Relaxed crystal structures

Cd2GeSiAsP3 (P1), relaxed in r2SCAN:
{"group": "P1", "cell": {"a": 5.804, "b": 5.763, "c": 6.781, "alpha": 64.76, "beta": 64.18, "gamma": 89.94}, "sites": [["Cd", "1a", 0, 0, 0], ["Cd", "1a", 0.7756, 0.258, 0.4836], ["Si", "1a", 0.5154, 0.5142, -0.0027], ["Ge", "1a", 0.2597, 0.7668, 0.4899], ["As", "1a", 0.3909, 0.4166, 0.7491], ["P", "1a", 0.8784, 0.8451, 0.7487], ["P", "1a", 0.1824, 0.637, 0.2357], ["P", "1a", 0.5989, 0.1472, 0.238]]}

NaAlGe2P4 (I-4), relaxed in r2SCAN:
{"group": "I-4", "cell": {"a": 5.681, "c": 10.805}, "sites": [["Na", "2a", 0, 0, 0], ["Al", "2c", 0, 0.5, 0.25], ["Ge", "2b", 0, 0, 0.5], ["Ge", "2d", 0, 0.5, 0.75], ["P", "8g", 0.2671, 0.2745, 0.8688]]}

LiAlGe2P4 (I-4), relaxed in r2SCAN:
{"group": "I-4", "cell": {"a": 5.486, "c": 10.727}, "sites": [["Li", "2a", 0, 0, 0], ["Al", "2c", 0, 0.5, 0.25], ["Ge", "2b", 0, 0, 0.5], ["Ge", "2d", 0, 0.5, 0.75], ["P", "8g", 0.2505, 0.2575, 0.8762]]}

Cd4Ge3SiP8 (P-4), relaxed in r2SCAN:
{"group": "P-4", "cell": {"a": 5.747, "c": 10.729}, "sites": [["Cd", "1a", 0, 0, 0], ["Cd", "1d", 0.5, 0.5, 0.5], ["Cd", "2g", 0, 0.5, 0.2535], ["Si", "1b", 0, 0, 0.5], ["Ge", "1c", 0.5, 0.5, 0], ["Ge", "2g", 0, 0.5, 0.7476], ["P", "4h", 0.2507, 0.2836, 0.8735], ["P", "4h", 0.7554, 0.79, 0.3796]]}

HgCd3Ge2Si2P8 (P-4), relaxed in r2SCAN:
{"group": "P-4", "cell": {"a": 5.719, "c": 10.674}, "sites": [["Hg", "1a", 0, 0, 0], ["Cd", "1d", 0.5, 0.5, 0.5], ["Cd", "2g", 0, 0.5, 0.2507], ["Si", "1b", 0, 0, 0.5], ["Si", "1c", 0.5, 0.5, 0], ["Ge", "2g", 0, 0.5, 0.7502], ["P", "4h", 0.2565, 0.2889, 0.8779], ["P", "4h", 0.7558, 0.7899, 0.3781]]}

HgCdGeSiP4 (I-4), relaxed in r2SCAN:
{"group": "I-4", "cell": {"a": 5.706, "c": 10.709}, "sites": [["Hg", "2a", 0, 0, 0], ["Cd", "2c", 0, 0.5, 0.25], ["Si", "2b", 0, 0, 0.5], ["Ge", "2d", 0, 0.5, 0.75], ["P", "8g", 0.2563, 0.2889, 0.8779]]}

MgHg2CdGe2Si2P8 (P-4), relaxed in r2SCAN:
{"group": "P-4", "cell": {"a": 5.704, "c": 10.665}, "sites": [["Mg", "1a", 0, 0, 0], ["Cd", "1d", 0.5, 0.5, 0.5], ["Hg", "2g", 0, 0.5, 0.2458], ["Ge", "1b", 0, 0, 0.5], ["Ge", "1c", 0.5, 0.5, 0], ["Si", "2g", 0, 0.5, 0.7497], ["P", "4h", 0.2397, 0.2887, 0.8742], ["P", "4h", 0.7446, 0.7875, 0.3716]]}

MgHg2CdGe2Si2P8 (P1), relaxed in r2SCAN:
{"group": "P1", "cell": {"a": 6.704, "b": 7.997, "c": 6.489, "alpha": 89.84, "beta": 89.97, "gamma": 90.01}, "sites": [["Mg", "1a", 0.083, 0.624, 0.995], ["Hg", "1a", 0.9076, 0.3812, 0.4998], ["Hg", "1a", 0.592, 0.8711, 0.9984], ["Cd", "1a", 0.4108, 0.124, 0.4985], ["Ge", "1a", 0.0677, 0.128, -0.0056], ["Si", "1a", 0.9287, 0.8761, 0.4937], ["Si", "1a", 0.5674, 0.3733, -0.0069], ["Ge", "1a", 0.428, 0.6277, 0.4937], ["P", "1a", 0.0563, 0.1096, 0.3559], ["P", "1a", 0.942, 0.8886, 0.842], ["P", "1a", 0.5578, 0.3896, 0.3422], ["P", "1a", 0.4329, 0.6041, 0.8551], ["P", "1a", 0.0957, 0.6481, 0.3844], ["P", "1a", 0.8892, 0.3645, 0.8913], ["P", "1a", 0.6079, 0.8631, 0.3898], ["P", "1a", 0.4029, 0.1416, 0.8916]]}
